Relaxed point defects in Na2CdGe2Se6 (Cc)

Each is one defect in a periodic cell, named by the atoms that it adds and removes. Nearby atoms may have rearranged, and its site needn't be the most stable one. Unless it was free, the lattice is the bulk crystal's, which may come from another functional.

One interstitial Co atom (Cd6CoGe12Na12Se36, net moment 1 μB), relaxed in r2SCAN+rVV10 with the lattice free:
67
Lattice="-11.2185 -6.5645 -0.0944 22.515 -0.1351 0.0636 5.704 0.0794 12.0668" pbc="T T T"
Na -3.649 -6.536 0.052
Ge 4.044 -2.006 0.069
Ge 11.621 -1.899 0.21
Ge 19.074 -1.931 0.205
Se 6.577 -6.573 0.801
Se 2.488 -0.319 0.759
Se -0.793 -6.52 0.855
Na 15.276 -4.451 0.978
Se 13.511 -2.195 1.54
Se 5.838 -2.101 1.545
Na 0.697 -3.772 1.622
Se -1.652 -1.973 1.618
Na 8.103 -3.965 1.868
Se -3.513 -5.919 3.226
Ge 17.159 -0.376 3.201
Ge 2.325 -0.281 3.179
Ge 9.821 -0.315 3.249
Se 3.91 -5.85 3.26
Se 11.584 -5.843 3.294
Cd -3.004 -3.36 3.435
Cd 4.5 -3.295 3.5
Se 16.924 -2.694 3.521
Cd 12.186 -3.311 3.577
Se -6.876 -5.723 3.678
Se 9.7 -2.498 3.984
Se 2.049 -2.434 3.99
Se 0.378 -5.551 4.113
Se 7.868 -5.866 4.158
Co 14.988 -3.721 4.408
Se 5.803 -2.847 5.76
Se -1.894 -2.741 5.762
Se 13.43 -2.566 5.858
Na -4.699 -6.544 5.97
Na 2.866 -6.353 5.997
Ge 6.991 -4.817 6.131
Ge -0.566 -4.63 6.112
Na 21.741 -0.178 6.054
Ge 14.722 -4.585 6.426
Se -1.857 -6.53 6.805
Se 13.362 -6.529 6.833
Se 16.866 -0.12 6.941
Na 10.942 -2.573 7.455
Na 3.489 -2.504 7.526
Se 8.804 -4.608 7.572
Se 1.241 -4.415 7.561
Na 18.521 -2.635 7.816
Se 16.351 -4.537 8.069
Ge -2.391 -6.267 9.13
Ge 5.062 -6.276 9.149
Ge 12.635 -6.299 9.115
Se 21.823 -0.869 9.244
Se 6.798 -0.823 9.28
Se 14.2 -0.706 9.446
Cd 7.42 -3.379 9.486
Cd -0.078 -3.257 9.526
Se 4.874 -4.067 9.752
Se 12.261 -4.132 9.795
Cd 14.745 -3.244 9.752
Se 19.928 -4.229 9.962
Se 10.69 -0.908 10.176
Se 18.163 -0.89 10.236
Se 25.684 -0.942 10.245
Na 16.825 -6.483 11.818
Se 8.585 -3.917 11.798
Se 1.092 -3.699 11.842
Na 20.765 -0.062 11.954
Se 15.97 -3.704 12.055
